Relaxed structures: amorphous Co71B15Al7Zr7

A learned potential made each cell by melting and quenching, and DFT then relaxed it at 0 K.

A cell of the glass, with its volume free (Al7B15Co70Zr7), relaxed in r2SCAN:
99
Lattice="10.2887 0 0 0 10.2887 0 0 0 10.2887" pbc="T T T"
Co 3.301 0.403 0.255
B 8.847 6.062 0.349
Co 9.899 7.895 0.303
B 2.614 2.173 0.56
B 0.789 2.998 0.686
Co 9.529 1.767 0.785
Co 3.387 8.45 0.797
B 6.729 3.222 0.875
Co 0.264 5.237 0.866
Co 5.805 5.072 0.985
Al 7.553 7.76 1.049
Al 0.872 9.896 1.148
Co 4.764 2.474 1.234
Co 2.45 3.946 1.23
Co 3.742 5.994 1.201
Co 8.464 10.027 1.48
Zr 5.773 10.108 1.622
Co 8.158 4.43 1.662
Co 1.572 1.665 2.107
Co 7.672 1.952 2.152
Zr 1.617 7.133 2.19
Co 5.323 7.592 2.262
B 4.195 4.209 2.411
Co 9.102 6.396 2.386
B 3.269 2.69 2.726
Co 9.699 8.574 2.814
Co 6.198 3.761 2.939
Co 3.64 0.582 3.047
Zr 0.004 3.572 3.037
Co 6.852 6.055 3.013
Al 9.928 0.796 3.41
Co 7.36 8.348 3.392
Co 2.42 4.794 3.465
Co 5.72 1.599 3.595
Co 4.565 5.805 3.601
Co 3.723 8.397 3.572
Co 1.644 9.547 3.576
Co 7.677 0.212 3.863
B 8.287 4.845 3.853
Co 0.24 5.868 4.079
Co 7.991 2.755 4.414
Co 4.266 3.508 4.426
B 0.698 7.865 4.438
Co 5.475 9.582 4.491
Zr 2.089 1.855 4.797
Co 8.437 6.773 4.753
Co 2.397 6.86 4.851
Co 9.582 9.074 5.042
Co 6.551 4.756 5.128
Al 5.935 7.208 5.148
B 3.291 9.919 5.084
B 5.955 2.813 5.28
Co 4.439 1.229 5.579
Co 10.152 2.396 5.62
Co 1.75 4.696 5.712
Co 6.686 0.972 5.812
Co 8.874 0.695 6.014
Co 4.336 5.576 5.966
Co 1.608 9.072 5.984
Co 7.506 8.834 6.079
Co 0.167 6.858 6.187
Co 3.861 8.175 6.164
Zr 9.255 4.537 6.254
Al 4.19 3.297 6.877
Co 5.49 9.597 6.932
Co 7.383 2.831 7.041
Co 7.98 6.627 7.078
Co 0.608 0.423 7.199
Al 1.411 2.844 7.466
Co 6.395 4.929 7.46
B 3.792 6.642 7.516
Co 1.919 7.31 7.537
B 0.906 5.457 7.629
Al 9.683 8.634 7.567
Co 5.718 7.341 7.702
Zr 3.161 0.424 7.752
Co 5.581 1.588 7.903
Co 2.769 4.969 7.866
Co 7.657 0.235 7.982
Co 9.429 1.908 8.153
Co 9.735 6.298 8.722
Co 7.646 8.223 8.825
Co 3.688 8.31 8.752
Co 4.636 5.638 9.115
Co 1.416 9.008 9.201
Co 3.49 2.901 9.256
Co 5.855 3.518 9.294
Co 1.062 4.147 9.348
Co 5.578 9.743 9.256
Zr 8.574 3.871 9.458
Co 7.123 5.988 9.502
Co 9.467 10.147 9.501
Co 1.137 1.429 9.589
B 4.93 1.371 9.774
Co 1.915 6.621 9.786
B 2.959 4.872 9.886
B 7.503 9.778 10.036
Co 6.991 1.434 10.123
Co 5.421 7.543 10.206

A cell of the glass, with its volume free (Al7B15Co72Zr7), relaxed in r2SCAN:
101
Lattice="10.3434 0 0 0 10.3434 0 0 0 10.3434" pbc="T T T"
Co 5.996 8.364 0.21
Co 5.519 0.429 0.251
Co 3.062 1.228 0.446
Co 7.028 3.88 0.4
Co 1.291 6.157 0.359
Co 9.15 5.113 0.567
Co 0.347 8.862 0.629
Co 9.252 2.361 0.834
Co 3.855 9.408 1.037
B 3.302 6.088 1.097
Co 6.948 6.192 1.053
Co 8.022 10.248 1.125
Co 2.811 4.098 1.173
B 1.786 10.141 1.173
B 0.063 6.763 1.744
Al 1.415 2.262 1.796
Co 2.211 7.842 1.901
Co 4.839 7.29 1.989
Co 6.73 1.959 2.067
Co 10.24 0.349 2.165
Co 0.504 4.685 2.312
Zr 5.197 4.657 2.298
Co 7.423 8.135 2.327
Co 8.158 3.829 2.465
Al 5.884 9.866 2.475
B 8.646 1.555 2.614
Co 8.666 6.147 2.613
Co 9.623 8.393 2.596
Zr 4.164 1.73 2.852
B 3.824 8.7 2.954
Co 2.306 10.159 3.025
B 2.486 3.784 3.136
Co 2.768 5.814 3.114
B 6.52 6.579 3.248
Co 10.181 2.6 3.473
Co 8.278 10.195 3.829
B 0.806 0.822 3.875
B 6.133 2.954 3.882
Co 0.609 6.693 3.878
Co 2.19 2.135 4.221
Co 8.034 2.385 4.422
Co 9.342 4.72 4.354
Co 6.891 4.819 4.37
Co 4.791 6.593 4.411
Co 2.5 8.182 4.4
Co 6.418 8.493 4.443
Co 0.221 9.336 4.397
Co 6.262 0.867 4.634
Co 4.344 9.759 4.585
Co 1.27 4.325 4.801
Al 8.469 7.036 4.801
Zr 4.006 4.18 5.134
B 9.71 3.076 5.444
Co 2.186 0.007 5.612
Co 10.24 1.198 5.578
Co 2.46 6.36 5.722
Co 4.286 1.494 5.827
Co 6.169 2.99 6.003
Co 0.743 8.024 6.093
Co 0.052 5.784 6.264
B 6.675 7.687 6.291
Co 4.649 7.943 6.253
Al 2.065 2.343 6.491
Co 6.056 5.613 6.535
Al 8.238 4.468 6.605
Zr 8.745 9.211 6.648
Co 6.156 9.78 6.564
B 4.135 9.97 6.64
Zr 8.116 1.663 7.175
Co 1.964 4.608 7.24
Co 8.216 6.768 7.213
Co 0.033 3.304 7.309
Al 2.599 8.644 7.421
Co 4.152 3.438 7.569
Co 0.694 0.728 7.738
Al 4.04 6.128 7.721
B 9.999 7.294 7.703
Co 3.22 0.858 8.025
Co 5.543 1.298 7.966
Co 6.416 3.689 8.216
Co 1.531 6.671 8.174
Co 6.163 7.561 8.293
Co 0.373 8.931 8.485
Co 9.888 5.427 8.616
Co 4.626 9.353 8.636
Co 6.968 9.864 8.898
B 10.123 2.147 8.952
Co 2.062 2.588 8.995
Co 8.663 3.527 9.076
Co 7.296 5.612 9.076
Co 9.116 0.14 9.344
Co 2.778 4.911 9.348
Co 2.349 9.67 9.608
B 1.529 7.866 9.747
Co 7.282 1.702 9.851
Co 3.503 7.423 9.911
Zr 8.725 7.716 9.933
Zr 4.704 2.867 10.017
Co 0.603 3.838 10.137
Co 5.022 5.619 10.061
Co 0.702 0.957 10.243

A cell of the glass, with its volume free (Al7B15Co70Zr7), relaxed in r2SCAN:
99
Lattice="10.3049 0 0 0 10.3049 0 0 0 10.3049" pbc="T T T"
Co 6.8 4.014 0.178
Al 2.716 5.361 0.17
Co 8.956 8.682 0.236
B 9.459 0.354 0.363
Co 0.876 3.423 0.398
Co 7.581 6.646 0.374
Co 7.463 0.37 0.608
Co 3.116 2.454 0.673
Co 1.055 0.831 1.05
B 7.491 2.34 0.972
Co 8.903 4.489 1.011
Zr 1.492 8.233 1.233
Co 5.502 1.893 1.389
Co 5.231 7.241 1.43
Co 9.328 2.006 1.649
Co 4.773 4.349 1.632
Co 5.356 9.622 1.752
Al 3.182 0.435 2.003
Co 7.285 8.374 2.049
B 2.77 4.057 2.064
Co 0.982 5.265 2.092
Co 9.593 9.76 2.213
Co 6.76 5.686 2.268
Co 9.319 6.995 2.33
Co 3.33 6.105 2.37
B 10.042 3.72 2.463
Co 1.403 2.714 2.606
Co 6.917 3.439 2.647
Co 3.625 8.371 2.937
B 0.246 1.057 3.05
B 5.031 0.773 3.18
Zr 7.524 0.852 3.218
Co 3.944 2.507 3.189
Co 8.682 4.783 3.491
B 10.297 8.362 3.528
Co 1.505 9.69 3.54
B 7.598 6.886 3.649
Co 1.423 6.962 3.788
Co 5.394 6.977 3.772
Co 2.728 4.4 4.146
Co 8.39 8.681 4.121
Co 5.866 9.358 4.069
Co 9.64 2.6 4.164
Al 5.115 4.359 4.26
B 3.449 6.409 4.335
Co 0.48 4.823 4.441
Co 3.656 0.026 4.468
Co 9.762 0.19 4.648
Zr 1.796 1.829 4.93
Co 7.256 3.093 4.938
Co 9.305 6.616 4.879
Co 7.017 5.448 4.97
Co 2.964 8.202 5.229
B 8.5 1.547 5.446
Co 6.785 7.729 5.548
Co 0.505 8.521 5.562
Zr 5.269 1.542 5.72
Co 7.436 10.108 5.896
Co 2.372 6.003 6.045
Co 4.777 6.24 5.997
Co 4.995 9.036 6.239
B 9.875 2.293 6.332
Co 8.917 4.171 6.305
Co 0.972 3.938 6.488
Al 3.457 3.756 6.61
Co 8.77 8.455 6.604
Co 7.937 6.23 6.906
B 1.647 7.664 6.918
Co 9.836 0.326 6.955
Co 0.051 6.301 6.991
Zr 2.449 10.055 7.124
Co 7.685 1.869 7.16
Zr 6.295 4.182 7.43
Co 1.185 1.94 7.605
Co 3.525 7.745 7.56
B 1.856 5.19 7.776
Co 5.985 10.275 7.868
Al 5.913 7.33 7.961
Co 3.867 5.547 8.25
Co 0.168 8.456 8.257
Co 3.848 1.728 8.394
B 4.471 9.192 8.637
Co 8.225 10.083 8.613
Co 8.306 7.563 8.673
Co 2.324 3.552 8.837
Co 0.197 4.639 8.8
Co 8.261 5.191 8.923
Co 1.72 6.897 8.856
Zr 9.16 2.403 9.15
Co 0.439 0.165 9.18
Al 6.357 1.924 9.218
B 1.875 1.608 9.528
Co 4.595 3.703 9.603
Co 2.715 9.997 9.812
Co 3.846 7.707 9.922
Co 5.49 5.846 9.955
Co 6.377 8.678 9.969
Co 4.854 0.305 10.071
Al 10.067 6.409 10.287

A cell of the glass, with its volume free (Al7B15Co72Zr7), relaxed in r2SCAN:
101
Lattice="10.3458 0 0 0 10.3458 0 0 0 10.3458" pbc="T T T"
Co 4.601 0.971 0.13
B 9.672 5.646 0.134
Co 3.017 2.836 0.235
Co 8.729 10.244 0.284
Co 0.572 1.366 0.608
Co 0.494 4.1 0.729
Co 7.927 4.734 0.727
Co 5.546 3.14 0.862
Co 0.822 6.976 0.946
B 2.598 1.027 0.983
Zr 8.406 7.56 1.146
Co 3.393 9.525 1.163
Zr 3.809 7.017 1.327
Co 5.865 9.215 1.386
Co 0.687 9.396 1.428
Al 6.93 1.122 1.611
B 9.265 1.029 1.824
Co 5.786 5.291 1.797
Co 3.641 4.313 1.991
Al 1.76 2.722 2.247
Co 4.143 1.764 2.34
Co 9.391 2.993 2.252
Co 9.616 5.424 2.363
Co 1.755 5.589 2.609
Co 7 3.457 2.749
Co 2.335 0.254 2.844
B 7.605 5.502 2.801
Co 6.247 7.345 2.778
Co 8.887 9.618 2.763
Co 10.326 7.614 3.052
Co 2.269 8.087 3.213
Co 0.261 1.161 3.374
Co 4.41 9.101 3.386
B 0.673 9.497 3.533
Co 8.155 1.592 3.752
Co 3.98 6.106 3.81
Co 5.735 1.238 3.853
Co 0.788 3.885 4.019
Co 6.868 9.465 3.953
Co 4.64 3.639 4.091
B 2.781 4.402 4.086
B 3.82 0.587 4.215
B 0.018 5.789 4.298
Co 2.677 2.185 4.395
Co 8.761 4.355 4.445
Co 6.289 5.281 4.395
B 9.752 2.551 4.559
Zr 8.29 7.137 4.583
Co 6.727 3.053 5.096
Al 5.537 7.574 5.109
Co 0.682 8.053 5.136
Co 2.073 10.1 5.137
Co 1.836 5.908 5.159
Co 3.217 8.024 5.391
Zr 9.436 10.17 5.388
Co 4.833 9.965 5.71
Co 6.953 0.736 5.805
Co 0.861 1.83 5.83
Co 4.801 2.026 5.948
Co 8.721 2.237 6.247
Co 2.911 3.725 6.176
Co 0.227 3.952 6.337
Co 3.932 6.009 6.357
Co 7.25 8.789 6.409
Co 10.01 6.168 6.455
Co 2.873 1.231 6.841
Co 5.276 4.192 6.786
Zr 7.921 4.524 6.959
B 8.11 7.004 7.104
Al 1.635 7.598 7.224
Co 6.215 6.397 7.317
Co 9.569 8.29 7.327
Co 0.88 10.15 7.409
B 10.042 1.494 7.497
Co 5.141 8.379 7.463
Co 3.116 9.365 7.477
Co 1.693 5.319 7.591
B 6.541 10.209 7.637
Co 6.649 2.078 7.679
Co 8.579 0.241 7.942
Co 4.73 0.558 8.139
B 3.508 4.697 8.1
Co 4.351 2.858 8.526
Zr 1.484 2.835 8.552
Co 3.793 6.746 8.579
Co 9.949 4.608 8.738
Al 7.572 8.555 8.858
Co 8.212 6.25 9.001
B 0.067 0.8 9.054
Co 0.229 6.842 9.055
Co 6.494 4.239 9.193
Co 2.371 0.413 9.403
Co 10.341 9.126 9.445
Co 6.692 0.327 9.61
B 6.058 2.213 9.555
Co 4.737 8.991 9.64
Zr 8.684 2.484 9.684
Al 2.244 8.312 9.687
Al 6.012 6.675 9.9
Co 4.339 4.827 10.012
Co 2.092 5.361 9.952
